Relaxed structures from a DFT study of Si on In's site at the P core of the 30° Shockley partial in InP (F-43m)

They can include metastable forms and reference structures, such as a clean host or a free molecule. Learned potentials proposed many of the starting structures, and made any amorphous part.

The defect in the dipole's cell (In287P288Si, charge -1), relaxed in r2SCAN:
576
Lattice="22.3452 -20.4671 0.9988 21.172 20.4671 -0.9253 0 0 16.707" pbc="T T T"
P 13.008 9.769 -0.395
In 27.555 7.232 -0.255
P 27.523 9.789 -0.256
In 15.434 10.622 -0.268
In 29.915 10.676 -0.344
P 17.893 6.382 -0.223
P 25.149 6.378 -0.193
In 20.312 7.227 -0.187
P 20.29 9.783 -0.202
In 22.705 10.637 -0.199
P 15.467 13.185 -0.242
P 22.716 13.194 -0.159
In 17.892 14.039 -0.165
In 25.128 14.054 -0.198
In 17.962 3.828 -0.149
In 25.221 3.822 -0.134
P 17.966 16.597 -0.07
P 25.172 16.609 -0.11
In 22.936 0.415 0.02
In 20.393 17.467 -0.045
In 15.683 0.442 0.053
In 27.995 -2.984 0.234
In 13.436 -2.96 0.296
P 13.234 -0.363 0.27
P 30.532 -7.243 0.396
In 11.137 -6.408 0.438
P 11.085 -3.871 0.408
P 32.975 -3.748 0.371
In 32.95 -6.329 0.488
P 8.737 -7.25 0.616
In 6.405 -2.983 0.739
In 35.416 -2.93 0.854
P 6.619 -0.435 0.946
In 4.234 0.43 0.989
P 42.949 -0.443 1.127
In 40.561 0.427 1.182
P 35.617 -0.397 1.285
P 4.437 2.987 1.258
In 6.885 3.807 1.333
P 6.933 6.373 1.44
In 35.927 3.888 1.521
P 35.971 6.44 1.557
In 9.372 7.177 1.628
P 33.521 3.128 1.69
In 31.148 7.303 1.701
P 31.129 9.849 1.727
In 11.797 10.662 1.67
P 11.912 2.67 1.803
P 14.222 6.318 1.776
P 28.766 6.392 1.827
P 16.647 9.762 1.829
In 26.324 10.648 1.84
P 10.024 -0.452 1.861
In 14.291 3.747 1.877
In 28.828 3.831 1.888
P 21.53 6.379 1.906
In 16.648 7.196 1.855
In 23.942 7.231 1.895
P 23.915 9.788 1.886
In 19.069 10.623 1.884
P 19.096 13.185 1.924
P 26.327 13.205 1.88
In 21.515 14.047 1.938
P 31.262 -0.458 1.977
P 19.184 2.978 1.956
P 26.429 2.97 1.958
In 21.599 3.823 1.969
P 21.584 16.606 2.034
In 24.002 17.477 2
P 16.909 -0.426 2.134
P 24.172 -0.443 2.105
Si 12.065 0.365 2.132
In 19.317 0.426 2.108
In 26.573 0.414 2.07
P 19.53 -17.479 2.303
In 21.941 -16.62 2.262
P 22.008 -14.06 2.342
P 19.582 -7.235 2.347
In 21.994 -6.393 2.336
P 21.926 -3.838 2.254
In 17.074 -2.978 2.271
In 24.34 -2.995 2.267
In 33.505 0.66 2.333
In 17.2 -13.185 2.396
In 24.426 -13.213 2.354
P 24.446 -10.652 2.377
P 17.199 -10.629 2.417
In 19.609 -9.791 2.373
In 26.87 -9.816 2.425
P 26.858 -7.255 2.387
In 14.731 -6.381 2.423
P 14.673 -3.821 2.357
P 29.232 -3.847 2.356
In 31.651 -2.956 2.394
In 12.36 -9.765 2.539
P 12.323 -7.206 2.55
In 29.281 -6.406 2.463
In 9.967 -2.916 2.516
P 31.735 -10.708 2.57
P 34.165 -7.228 2.605
In 7.556 -6.388 2.721
In 36.599 -6.403 2.832
P 7.595 -3.839 2.8
P 36.659 -3.843 2.924
In 39.108 -3.01 3.024
In 7.949 0.445 3.037
P 3.033 -0.429 3.083
P 39.367 -0.46 3.25
In 0.632 0.431 3.155
In 36.977 0.372 3.357
P 8.118 2.974 3.454
P 37.1 2.957 3.571
P 10.604 6.258 3.727
In 34.77 7.288 3.652
In 10.588 3.661 3.781
In 32.38 3.992 3.805
P 32.344 6.522 3.792
In 13.002 7.197 3.842
P 13.009 9.773 3.777
In 29.927 10.673 3.831
In 27.559 7.244 3.917
P 27.527 9.799 3.92
In 15.433 10.63 3.905
P 15.459 13.195 3.932
P 15.546 2.977 3.995
P 30.037 2.968 3.963
In 17.968 3.824 4.035
In 25.219 3.823 4.038
P 17.891 6.377 3.956
P 25.154 6.381 3.98
In 20.311 7.226 3.988
P 20.29 9.782 3.973
In 22.706 10.638 3.977
P 22.72 13.196 4.018
In 17.886 14.042 4.013
In 25.132 14.059 3.981
P 13.135 -0.334 4.126
In 30.121 0.387 4.104
P 22.816 2.97 4.064
P 17.953 16.6 4.117
P 25.191 16.617 4.072
In 20.378 17.469 4.13
P 27.732 -0.456 4.194
P 20.561 -0.436 4.183
In 15.628 0.433 4.172
In 22.96 0.417 4.179
P 23.144 -17.475 4.344
In 25.572 -16.624 4.35
In 20.707 -2.988 4.33
In 18.319 -16.627 4.4
P 25.636 -14.062 4.444
In 20.8 -13.21 4.435
P 23.209 -7.245 4.432
In 18.369 -6.388 4.431
P 25.564 -3.851 4.375
P 18.303 -3.834 4.351
In 27.984 -2.999 4.418
In 13.429 -2.935 4.399
P 18.39 -14.062 4.472
In 28.063 -13.222 4.516
P 28.094 -10.656 4.527
P 20.814 -10.649 4.46
In 15.994 -9.785 4.512
In 23.23 -9.804 4.461
P 15.964 -7.231 4.49
In 25.63 -6.408 4.464
P 32.987 -3.736 4.544
P 13.591 -10.632 4.591
In 30.525 -9.813 4.636
P 30.535 -7.236 4.572
In 11.117 -6.342 4.652
In 32.953 -6.321 4.662
P 11.047 -3.761 4.68
P 8.736 -7.244 4.799
In 6.434 -2.988 4.923
In 35.454 -2.973 5.023
P 6.696 -0.431 5.108
In 33.586 0.655 5.132
In 4.274 0.43 5.171
P 42.909 -0.437 5.29
In 40.513 0.429 5.372
P 4.441 2.988 5.44
P 35.83 -0.473 5.486
In 6.877 3.832 5.532
P 6.933 6.39 5.617
In 35.951 3.897 5.671
P 35.977 6.446 5.723
In 9.379 7.172 5.79
In 11.797 10.664 5.844
P 33.563 3.106 5.862
In 31.141 7.303 5.9
P 31.129 9.846 5.91
P 11.843 2.9 5.958
In 28.816 3.832 6.03
P 14.234 6.359 5.956
P 28.759 6.392 5.999
In 16.661 7.216 6.034
P 16.652 9.777 6.002
In 26.314 10.627 6.018
P 19.196 2.977 6.133
P 26.42 2.968 6.13
In 14.279 3.795 6.053
In 21.607 3.821 6.147
P 21.529 6.376 6.08
In 23.941 7.223 6.068
P 23.905 9.778 6.062
In 19.075 10.628 6.059
P 19.098 13.186 6.096
P 26.301 13.178 6.063
In 21.514 14.048 6.112
P 16.935 -0.43 6.229
P 31.464 -0.385 6.182
In 19.338 0.424 6.244
P 21.576 16.606 6.202
In 23.991 17.481 6.173
P 24.145 -0.448 6.289
In 26.536 0.413 6.267
In 21.932 -16.619 6.437
P 21.921 -3.839 6.432
In 17.087 -2.981 6.426
In 24.335 -2.999 6.446
P 19.518 -17.477 6.48
P 22.004 -14.058 6.519
In 24.423 -13.208 6.531
In 19.61 -9.789 6.549
P 19.579 -7.234 6.524
In 21.991 -6.394 6.513
P 14.687 -3.816 6.465
P 29.257 -3.823 6.531
In 12.053 0.398 6.472
In 17.206 -13.183 6.569
P 17.201 -10.629 6.595
P 24.447 -10.646 6.554
In 26.872 -9.808 6.608
P 26.866 -7.244 6.567
In 14.745 -6.38 6.569
In 29.292 -6.388 6.64
In 31.68 -2.911 6.571
P 31.737 -10.711 6.739
In 12.377 -9.822 6.687
P 12.362 -7.276 6.671
P 34.162 -7.227 6.779
In 7.53 -6.441 6.912
In 9.919 -3.098 6.91
In 36.596 -6.406 7.019
P 7.521 -3.9 7.016
P 36.645 -3.847 7.128
In 39.085 -2.993 7.207
P 3.004 -0.425 7.229
In 0.612 0.435 7.3
In 7.654 0.433 7.335
P 39.305 -0.439 7.453
In 36.915 0.457 7.601
P 8.089 2.958 7.633
P 9.926 -0.634 7.751
P 37.096 3.014 7.759
In 34.766 7.267 7.829
P 10.58 6.311 7.925
In 10.559 3.729 7.989
In 32.363 3.901 7.954
P 32.352 6.454 7.959
In 12.997 7.211 8.023
P 13.007 9.785 7.955
In 29.911 10.648 8.014
P 29.996 2.996 8.129
P 17.9 6.389 8.132
In 27.553 7.22 8.098
P 27.517 9.775 8.098
In 15.435 10.629 8.083
P 15.465 13.191 8.108
In 30.17 0.448 8.212
P 15.561 2.976 8.153
P 22.818 2.967 8.245
In 17.972 3.837 8.204
In 25.223 3.818 8.218
P 25.146 6.373 8.158
In 20.318 7.229 8.165
P 20.288 9.784 8.151
In 22.703 10.633 8.155
P 22.703 13.188 8.197
In 17.89 14.042 8.185
In 25.112 14.043 8.164
P 27.775 -0.441 8.345
P 17.956 16.599 8.28
P 25.136 16.595 8.255
In 20.379 17.469 8.302
P 13.504 -0.482 8.395
P 20.537 -0.432 8.361
In 15.843 0.437 8.351
In 22.94 0.412 8.363
P 23.137 -17.473 8.518
In 25.564 -16.619 8.529
P 18.295 -3.83 8.525
In 20.699 -2.984 8.507
In 18.328 -16.611 8.583
P 25.636 -14.058 8.618
In 20.799 -13.201 8.613
P 20.814 -10.64 8.639
In 23.23 -9.797 8.64
P 23.21 -7.238 8.611
In 18.361 -6.386 8.608
In 25.632 -6.401 8.642
P 25.57 -3.842 8.552
In 13.538 -3.037 8.603
In 27.992 -2.987 8.589
P 18.389 -14.048 8.653
In 28.068 -13.229 8.706
P 28.095 -10.662 8.708
In 15.983 -9.785 8.686
P 15.953 -7.226 8.66
P 30.533 -7.241 8.748
P 32.976 -3.745 8.724
P 13.584 -10.649 8.772
In 30.525 -9.818 8.81
In 11.177 -6.57 8.812
In 32.951 -6.327 8.84
P 11.225 -4.06 8.823
P 8.738 -7.281 8.979
In 6.358 -2.993 9.125
In 35.418 -2.927 9.205
P 6.427 -0.444 9.359
In 4.087 0.453 9.39
P 42.927 -0.439 9.453
In 40.543 0.43 9.521
P 35.622 -0.394 9.635
P 4.411 2.997 9.627
In 6.874 3.795 9.729
P 6.929 6.364 9.808
In 35.926 3.889 9.874
P 35.967 6.442 9.913
P 9.994 -0.656 10.004
P 33.52 3.127 10.044
In 9.363 7.194 9.99
In 11.796 10.669 10.025
P 11.902 2.906 10.099
P 14.249 6.38 10.126
In 31.145 7.282 10.055
P 31.131 9.824 10.082
In 14.305 3.822 10.212
In 28.825 3.821 10.243
P 28.761 6.38 10.182
In 16.671 7.23 10.21
In 23.944 7.227 10.248
P 16.656 9.787 10.182
P 23.91 9.782 10.239
In 19.076 10.634 10.238
In 26.318 10.633 10.194
P 26.315 13.186 10.234
P 31.262 -0.458 10.332
P 19.195 2.98 10.307
P 26.425 2.964 10.313
In 21.604 3.827 10.322
P 21.532 6.381 10.259
P 19.09 13.191 10.277
In 21.505 14.045 10.294
In 26.562 0.409 10.426
P 21.551 16.601 10.387
In 23.961 17.471 10.361
P 16.982 -0.429 10.479
P 24.156 -0.442 10.464
In 12.269 0.38 10.465
In 19.368 0.43 10.46
In 21.932 -16.614 10.615
P 21.915 -3.832 10.611
In 17.108 -2.982 10.621
In 24.332 -2.994 10.622
P 19.522 -17.476 10.656
P 22.004 -14.055 10.694
In 24.423 -13.209 10.708
P 24.445 -10.649 10.731
In 19.603 -9.785 10.728
P 26.857 -7.254 10.744
P 19.572 -7.227 10.705
In 21.986 -6.389 10.691
P 14.725 -3.852 10.707
P 29.232 -3.849 10.711
In 31.651 -2.957 10.749
In 33.508 0.66 10.687
In 17.195 -13.178 10.752
P 17.19 -10.619 10.777
In 26.871 -9.816 10.788
In 14.758 -6.406 10.77
In 29.282 -6.409 10.819
In 9.991 -3.118 10.838
P 31.731 -10.695 10.925
In 12.386 -9.857 10.892
P 12.384 -7.323 10.902
P 34.164 -7.222 10.958
In 7.544 -6.417 11.082
In 36.598 -6.399 11.186
P 7.569 -3.873 11.16
P 36.657 -3.839 11.277
In 39.105 -3.006 11.378
P 2.905 -0.438 11.45
In 7.882 0.337 11.38
In 0.54 0.441 11.512
P 39.368 -0.457 11.603
In 36.978 0.374 11.711
P 8.159 2.888 11.792
P 37.096 2.96 11.928
In 34.774 7.278 12.021
In 10.606 3.706 12.139
P 10.594 6.297 12.094
P 13.009 9.786 12.132
In 32.38 3.988 12.161
P 32.345 6.517 12.15
In 13.003 7.212 12.195
In 29.923 10.656 12.182
P 15.553 2.979 12.325
P 30.035 2.966 12.319
P 17.9 6.385 12.308
P 25.151 6.376 12.335
In 20.317 7.228 12.343
In 27.556 7.234 12.272
P 20.291 9.784 12.327
P 27.523 9.787 12.273
In 15.433 10.638 12.261
In 22.705 10.635 12.331
P 15.457 13.202 12.287
In 25.122 14.05 12.334
P 22.812 2.969 12.421
In 17.966 3.83 12.379
In 25.216 3.819 12.394
P 22.712 13.19 12.37
In 17.884 14.045 12.37
P 25.167 16.602 12.414
P 27.728 -0.457 12.549
In 15.742 0.43 12.538
In 22.95 0.416 12.547
In 30.119 0.385 12.459
P 17.945 16.602 12.474
In 20.368 17.47 12.492
P 13.367 -0.438 12.64
P 20.547 -0.429 12.572
P 23.123 -17.47 12.7
In 25.552 -16.612 12.717
P 18.298 -3.824 12.729
P 25.559 -3.849 12.729
In 20.703 -2.982 12.696
In 18.314 -16.622 12.755
P 18.385 -14.057 12.827
P 25.63 -14.054 12.801
In 20.795 -13.206 12.789
P 20.809 -10.644 12.814
In 23.226 -9.801 12.815
P 23.204 -7.242 12.786
In 18.363 -6.38 12.797
In 25.625 -6.405 12.819
In 13.49 -2.992 12.773
In 27.981 -3.001 12.772
In 28.067 -13.236 12.89
P 28.097 -10.667 12.888
In 15.989 -9.773 12.88
P 15.956 -7.216 12.874
P 30.536 -7.241 12.93
P 32.988 -3.737 12.9
P 13.596 -10.646 12.979
In 30.525 -9.819 13.001
In 11.155 -6.447 12.966
In 32.953 -6.323 13.019
P 11.137 -3.914 12.951
P 8.745 -7.268 13.147
In 6.395 -2.966 13.275
In 35.455 -2.973 13.379
P 6.537 -0.424 13.442
In 4.173 0.431 13.504
In 33.59 0.653 13.486
P 42.886 -0.438 13.673
In 40.496 0.428 13.74
P 35.835 -0.473 13.843
P 4.433 2.982 13.788
In 6.906 3.749 13.876
In 35.951 3.898 14.034
P 6.941 6.33 13.973
P 35.977 6.447 14.096
P 9.799 -0.588 14.183
P 33.564 3.104 14.218
In 9.376 7.153 14.17
In 11.794 10.656 14.204
P 11.9 2.904 14.286
P 14.248 6.376 14.302
In 31.141 7.307 14.256
P 31.129 9.849 14.267
In 14.295 3.816 14.384
In 28.816 3.833 14.385
P 21.529 6.376 14.437
P 28.759 6.393 14.356
In 16.669 7.228 14.383
In 23.941 7.225 14.424
P 16.657 9.786 14.356
P 23.908 9.78 14.416
In 19.079 10.633 14.413
In 26.317 10.633 14.37
P 26.312 13.185 14.408
P 31.466 -0.386 14.535
P 19.186 2.977 14.485
P 26.419 2.969 14.486
In 21.6 3.82 14.501
P 19.1 13.19 14.451
In 21.517 14.049 14.467
In 23.996 17.478 14.523
In 19.314 0.426 14.645
In 26.534 0.413 14.623
P 21.579 16.606 14.557
P 16.902 -0.419 14.676
P 24.143 -0.447 14.652
In 12.031 0.363 14.718
P 19.51 -17.477 14.834
In 21.923 -16.616 14.796
P 21.918 -3.837 14.795
In 17.074 -2.971 14.806
In 24.332 -2.997 14.803
P 22 -14.056 14.873
In 17.204 -13.179 14.928
In 24.419 -13.206 14.888
P 24.446 -10.645 14.907
In 19.608 -9.787 14.908
P 19.576 -7.231 14.886
P 26.866 -7.244 14.918
In 21.988 -6.392 14.871
P 14.667 -3.787 14.907
P 29.258 -3.824 14.884
In 31.68 -2.911 14.925
P 17.198 -10.624 14.958
In 26.872 -9.807 14.961
In 14.732 -6.354 14.961
In 29.292 -6.389 14.994
In 9.924 -2.956 15.023
P 31.735 -10.725 15.107
In 12.374 -9.803 15.067
P 12.353 -7.257 15.061
P 34.161 -7.232 15.137
In 7.54 -6.413 15.247
P 7.555 -3.878 15.329
In 36.594 -6.408 15.377
P 36.645 -3.849 15.486
In 39.086 -2.995 15.569
P 3.001 -0.431 15.606
In 7.926 0.332 15.587
In 0.615 0.433 15.677
P 39.307 -0.442 15.826
In 36.916 0.453 15.964
P 8.128 2.894 15.993
P 37.098 3.009 16.117
In 34.761 7.288 16.196
In 10.58 3.647 16.315
In 32.365 3.907 16.309
P 10.599 6.251 16.297
P 32.353 6.462 16.316
In 13 7.191 16.375
P 15.543 2.98 16.503
P 29.999 3 16.484
In 30.175 0.452 16.564
P 22.815 2.969 16.599
P 20.532 -0.433 16.74
P 27.781 -0.439 16.695
P 23.14 -17.473 16.869
In 18.329 -16.615 16.94
In 25.57 -16.622 16.875
P 18.287 -3.828 16.897
P 25.575 -3.842 16.903
In 20.695 -2.986 16.871
P 18.392 -14.053 17.006
P 25.635 -14.061 16.971
In 20.801 -13.204 16.969
In 28.07 -13.239 17.041
P 20.818 -10.644 16.991
In 15.981 -9.777 17.05
In 23.232 -9.799 16.993
P 15.947 -7.218 17.037
P 23.214 -7.241 16.962
In 18.357 -6.384 16.972
In 25.634 -6.4 16.993
P 28.095 -10.669 17.055
P 13.576 -10.622 17.153
In 30.523 -9.821 17.167
